Relaxed structures from a DFT study of P on As's site in In3AlAs4 (P-43m)

They can include metastable forms and reference structures, such as a clean host or a free molecule. Learned potentials proposed many of the starting structures, and made any amorphous part.

A periodic cell (Al6As23In18P), relaxed in r2SCAN+rVV10:
48
Lattice="-5.9727 -5.9727 5.9727 -5.9727 5.9727 5.9727 -5.9727 0 -11.9455" pbc="T T T"
As -7.386 -1.415 -10.522
In -8.954 -0.006 -8.955
As -10.514 -1.44 -7.399
As -7.392 1.432 -7.413
In -8.991 -3.023 -5.956
Al -5.979 -0.008 -5.974
In -8.954 2.988 -5.982
Al -11.903 -5.929 -5.929
As -7.418 -1.445 -4.55
P -10.514 -4.543 -4.549
As -13.363 -1.443 -4.544
As -10.514 1.431 -4.545
As -4.546 1.426 -4.538
In -11.915 -3.023 -3.024
In -8.959 0 -2.987
In -2.979 0.004 -2.978
In -11.948 2.99 -2.987
As -16.487 -1.41 -1.417
As -10.516 -1.447 -1.447
As -4.542 -1.43 -1.431
As -13.382 1.431 -1.433
As -7.4 1.43 -1.435
As -10.51 4.556 -1.443
In -8.96 -2.993 -0.002
Al -11.946 -0.008 -0.016
Al -5.971 0.002 0.003
In -8.955 2.993 -0.009
As -13.385 -1.418 1.426
As -7.402 -1.435 1.427
As -10.514 1.43 1.415
As -4.542 1.432 1.441
As -7.4 4.55 1.428
In -14.964 0.034 2.948
In -11.952 -2.978 2.979
In -5.971 -2.992 2.984
In -8.958 0.003 2.977
In -11.945 2.985 2.979
In -5.967 3.002 2.994
As -10.513 -1.43 4.537
As -13.386 1.427 4.525
As -7.398 1.43 4.536
As -7.388 -4.546 4.556
In -8.959 -2.99 5.972
Al -11.947 0.003 5.961
Al -5.971 -0.002 5.971
In -8.949 2.991 5.97
As -10.508 1.429 7.396
In -8.952 -0.009 8.952

A periodic cell (Al6As23In18P, charge +2), relaxed in r2SCAN+rVV10:
48
Lattice="-5.9727 -5.9727 5.9727 -5.9727 5.9727 5.9727 -5.9727 0 -11.9455" pbc="T T T"
As -7.443 1.395 -7.418
As -10.569 -1.498 -7.322
In -8.923 -3.099 -6.059
Al -5.988 -0.029 -5.985
Al -11.919 0.001 -5.922
In -8.875 3.04 -5.896
P -10.29 -5.118 -5.123
As -7.429 -1.498 -4.596
As -4.566 1.402 -4.572
As -10.468 1.45 -4.57
In -8.894 0.019 -3.053
In -3.074 -0.012 -2.977
In -5.905 2.945 -2.951
In -11.85 3.054 -3.045
In -14.89 0.095 -2.92
In -12.112 -2.797 -2.782
As -13.21 1.47 -1.491
As -10.48 4.614 -1.476
As -4.599 -1.451 -1.436
As -10.396 -1.412 -1.441
As -7.406 1.44 -1.435
As -16.315 -0.919 -0.897
In -8.939 -3.037 0.012
Al -11.864 0.012 -0.016
Al -6.021 -0.02 -0.012
In -8.966 3.022 -0.042
Al -0.451 0.075 0.075
As -13.212 -1.451 1.446
As -7.416 -1.449 1.441
As -10.459 1.444 1.421
As -4.547 1.395 1.429
As -7.433 4.605 1.436
As -1.588 -1.482 1.524
In -6.231 2.789 2.808
In -14.88 -0.047 2.875
In -11.945 2.965 2.944
In -5.982 -2.992 2.985
In -8.942 0.003 2.995
In -3.108 -0.037 3.07
As -7.558 -4.454 4.489
As -10.533 -1.391 4.544
As -13.404 1.429 4.478
As -7.43 1.433 4.648
Al -11.978 0.019 5.935
In -9.042 -2.938 5.991
In -9.072 2.976 6.004
As -7.446 -1.419 7.412
As -10.556 1.379 7.435

A periodic cell (Al12As47In36P), relaxed in r2SCAN+rVV10:
96
Lattice="5.9727 11.9455 5.9727 5.9727 5.9727 -11.9455 -5.9727 11.9455 -5.9727" pbc="T T T"
In -0.002 14.934 -14.932
As 1.43 16.501 -13.384
In 2.985 14.938 -11.951
In 2.987 20.904 -11.95
In 2.988 8.96 -11.947
Al 0 11.946 -11.944
Al 0.001 17.918 -11.948
As 4.556 10.508 -10.518
As 1.428 13.376 -10.515
As -1.428 16.492 -10.518
As 4.543 16.492 -10.519
As 1.428 19.348 -10.519
As 4.545 22.461 -10.52
In 2.988 5.972 -8.959
In 6.003 8.922 -8.998
In 0.001 8.959 -8.96
In -2.985 11.945 -8.959
In 2.994 11.942 -8.962
In -0.006 14.933 -8.953
In 5.975 14.935 -8.961
In 2.983 17.919 -8.959
In 5.972 20.904 -8.959
In 2.987 23.891 -8.961
As 4.555 7.403 -7.412
As 1.429 10.519 -7.401
As 7.397 10.502 -7.417
As -1.438 13.376 -7.391
As 4.547 13.374 -7.403
As 1.425 16.491 -7.398
As 7.404 16.493 -7.4
As 4.542 19.346 -7.4
As 1.427 22.463 -7.402
As 7.4 22.464 -7.401
As 4.544 25.32 -7.401
In 2.986 2.986 -5.972
Al 0.003 5.973 -5.973
In -2.985 8.961 -5.975
In 2.994 8.959 -5.979
Al -0.001 11.946 -5.973
Al 5.979 11.94 -5.982
In 2.987 14.93 -5.974
In 8.972 14.944 -5.971
Al -0.008 17.913 -5.968
Al 5.973 17.918 -5.973
In 2.982 20.902 -5.971
Al -5.93 11.989 -5.93
In -3.024 14.895 -5.945
As 7.408 13.375 -4.553
As 1.43 7.403 -4.544
As -1.438 10.529 -4.544
As 4.549 10.519 -4.549
P -4.545 13.375 -4.546
As 1.427 13.375 -4.545
As -1.444 16.475 -4.55
As 4.544 16.491 -4.546
As 10.534 16.508 -4.546
As 1.42 19.348 -4.537
As 7.402 19.346 -4.545
As 4.543 22.462 -4.545
In -0.003 2.988 -2.986
In -2.987 5.975 -2.988
In 2.985 5.969 -2.98
In -0.005 8.966 -2.989
In 5.972 8.958 -2.987
In 2.988 11.946 -2.991
In -3.024 11.977 -3.025
In -0.005 14.932 -2.986
In 5.975 14.93 -2.992
In -2.984 17.917 -2.986
In 2.985 17.919 -2.987
In 0.002 20.917 -2.974
As 1.428 4.535 -1.418
As -1.428 7.403 -1.429
As 4.543 7.401 -1.426
As 1.428 10.519 -1.43
As -1.442 13.368 -1.443
As 4.546 13.374 -1.431
As 1.427 16.488 -1.428
As 7.401 16.488 -1.43
As -1.427 19.348 -1.428
As 4.545 19.347 -1.429
As 1.429 22.481 -1.412
Al 0.001 5.972 0
In 2.986 8.961 0.001
Al -0.005 11.946 -0.006
Al 5.973 11.946 0
In 2.987 14.93 -0.001
Al 0.001 17.918 0
As 1.429 7.401 1.429
As 4.546 10.52 1.43
As 1.428 13.372 1.428
As 7.4 13.374 1.429
As 4.545 16.491 1.426
As 1.427 19.349 1.428
In 2.995 11.95 2.994
As 4.559 13.374 4.559

A periodic cell (Al6As23In18P), relaxed in HSE06:
48
Lattice="-5.9727 -5.9727 5.9727 -5.9727 5.9727 5.9727 -5.9727 0 -11.9455" pbc="T T T"
As -7.386 -1.415 -10.522
In -8.954 -0.006 -8.955
As -10.514 -1.44 -7.399
As -7.392 1.432 -7.413
In -8.991 -3.023 -5.956
Al -5.979 -0.008 -5.974
In -8.954 2.988 -5.982
Al -11.903 -5.929 -5.929
As -7.418 -1.445 -4.55
P -10.514 -4.543 -4.549
As -13.363 -1.443 -4.544
As -10.514 1.431 -4.545
As -4.546 1.426 -4.538
In -11.915 -3.023 -3.024
In -8.959 0 -2.987
In -2.979 0.004 -2.978
In -11.948 2.99 -2.987
As -16.487 -1.41 -1.417
As -10.516 -1.447 -1.447
As -4.542 -1.43 -1.431
As -13.382 1.431 -1.433
As -7.4 1.43 -1.435
As -10.51 4.556 -1.443
In -8.96 -2.993 -0.002
Al -11.946 -0.008 -0.016
Al -5.971 0.002 0.003
In -8.955 2.993 -0.009
As -13.385 -1.418 1.426
As -7.402 -1.435 1.427
As -10.514 1.43 1.415
As -4.542 1.432 1.441
As -7.4 4.55 1.428
In -14.964 0.034 2.948
In -11.952 -2.978 2.979
In -5.971 -2.992 2.984
In -8.958 0.003 2.977
In -11.945 2.985 2.979
In -5.967 3.002 2.994
As -10.513 -1.43 4.537
As -13.386 1.427 4.525
As -7.398 1.43 4.536
As -7.388 -4.546 4.556
In -8.959 -2.99 5.972
Al -11.947 0.003 5.961
Al -5.971 -0.002 5.971
In -8.949 2.991 5.97
As -10.508 1.429 7.396
In -8.952 -0.009 8.952

A periodic cell (Al6As23In18P, charge +2), relaxed in HSE06:
48
Lattice="-5.9727 -5.9727 5.9727 -5.9727 5.9727 5.9727 -5.9727 0 -11.9455" pbc="T T T"
As -7.449 1.397 -7.409
As -10.572 -1.492 -7.336
In -8.921 -3.088 -6.07
Al -5.986 -0.03 -5.983
Al -11.919 0.007 -5.928
In -8.873 3.031 -5.881
As -7.433 -1.496 -4.592
As -4.566 1.406 -4.569
As -10.473 1.452 -4.559
In -8.899 0.012 -3.044
In -3.078 -0.014 -2.978
In -5.905 2.947 -2.952
In -11.863 3.047 -3.037
In -14.884 0.113 -2.943
In -12.161 -2.754 -2.739
As -13.22 1.465 -1.487
As -10.487 4.599 -1.474
As -4.593 -1.451 -1.432
As -10.401 -1.412 -1.431
As -7.402 1.44 -1.44
As -16.269 -0.903 -0.894
In -8.938 -3.041 0.009
Al -11.864 0.017 -0.009
Al -6.021 -0.021 -0.012
In -8.968 3.01 -0.045
Al -0.41 0.074 0.073
P -16.218 0.847 0.844
As -13.213 -1.454 1.445
As -7.418 -1.45 1.437
As -4.544 1.396 1.431
As -10.464 1.454 1.429
As -7.443 4.603 1.428
As -1.573 -1.473 1.513
In -6.265 2.764 2.776
In -14.876 -0.07 2.884
In -5.997 -2.993 2.99
In -8.95 -0.005 2.988
In -11.949 2.974 2.952
In -3.097 -0.042 3.064
As -7.554 -4.47 4.498
As -10.53 -1.395 4.547
As -13.405 1.426 4.475
As -7.436 1.429 4.635
Al -11.976 0.019 5.937
In -9.04 -2.944 5.986
In -9.063 2.98 6.002
As -7.449 -1.416 7.404
As -10.561 1.398 7.431

A periodic cell (Al6As23In18P), relaxed in DD-RSH-CAM:
48
Lattice="-5.9727 -5.9727 5.9727 -5.9727 5.9727 5.9727 -5.9727 0 -11.9455" pbc="T T T"
As -7.386 -1.415 -10.522
In -8.954 -0.006 -8.955
As -10.514 -1.44 -7.399
As -7.392 1.432 -7.413
In -8.991 -3.023 -5.956
Al -5.979 -0.008 -5.974
In -8.954 2.988 -5.982
Al -11.903 -5.929 -5.929
As -7.418 -1.445 -4.55
P -10.514 -4.543 -4.549
As -13.363 -1.443 -4.544
As -10.514 1.431 -4.545
As -4.546 1.426 -4.538
In -11.915 -3.023 -3.024
In -8.959 0 -2.987
In -2.979 0.004 -2.978
In -11.948 2.99 -2.987
As -16.487 -1.41 -1.417
As -10.516 -1.447 -1.447
As -4.542 -1.43 -1.431
As -13.382 1.431 -1.433
As -7.4 1.43 -1.435
As -10.51 4.556 -1.443
In -8.96 -2.993 -0.002
Al -11.946 -0.008 -0.016
Al -5.971 0.002 0.003
In -8.955 2.993 -0.009
As -13.385 -1.418 1.426
As -7.402 -1.435 1.427
As -10.514 1.43 1.415
As -4.542 1.432 1.441
As -7.4 4.55 1.428
In -14.964 0.034 2.948
In -11.952 -2.978 2.979
In -5.971 -2.992 2.984
In -8.958 0.003 2.977
In -11.945 2.985 2.979
In -5.967 3.002 2.994
As -10.513 -1.43 4.537
As -13.386 1.427 4.525
As -7.398 1.43 4.536
As -7.388 -4.546 4.556
In -8.959 -2.99 5.972
Al -11.947 0.003 5.961
Al -5.971 -0.002 5.971
In -8.949 2.991 5.97
As -10.508 1.429 7.396
In -8.952 -0.009 8.952

A periodic cell (Al6As23In18P, charge +2), relaxed in DD-RSH-CAM:
48
Lattice="-5.9727 -5.9727 5.9727 -5.9727 5.9727 5.9727 -5.9727 0 -11.9455" pbc="T T T"
As -7.442 1.394 -7.413
As -10.576 -1.492 -7.328
In -8.925 -3.092 -6.066
Al -5.988 -0.03 -5.983
Al -11.92 0.007 -5.926
In -8.875 3.032 -5.89
P -10.263 -5.124 -5.128
As -7.432 -1.494 -4.596
As -10.474 1.45 -4.565
As -4.57 1.402 -4.572
In -8.9 0.013 -3.045
In -3.078 -0.015 -2.979
In -5.905 2.947 -2.952
In -11.86 3.048 -3.038
In -14.887 0.104 -2.941
In -12.138 -2.776 -2.761
As -13.217 1.462 -1.486
As -10.489 4.607 -1.472
As -10.404 -1.413 -1.433
As -4.597 -1.448 -1.429
As -7.401 1.437 -1.435
As -16.287 -0.905 -0.894
In -8.939 -3.041 0.01
Al -11.863 0.016 -0.011
Al -6.02 -0.018 -0.01
In -8.967 3.014 -0.044
Al -0.423 0.075 0.074
As -13.211 -1.452 1.441
As -7.415 -1.447 1.435
As -4.547 1.397 1.433
As -10.466 1.451 1.425
As -7.435 4.606 1.43
As -1.574 -1.474 1.514
In -6.24 2.786 2.799
In -14.88 -0.064 2.879
In -5.994 -2.993 2.988
In -8.946 -0.003 2.99
In -11.949 2.973 2.951
In -3.1 -0.042 3.067
As -7.554 -4.467 4.497
As -10.533 -1.39 4.549
As -13.404 1.424 4.477
As -7.428 1.432 4.639
Al -11.978 0.019 5.935
In -9.041 -2.942 5.988
In -9.064 2.978 6.002
As -7.442 -1.419 7.403
As -10.563 1.391 7.428
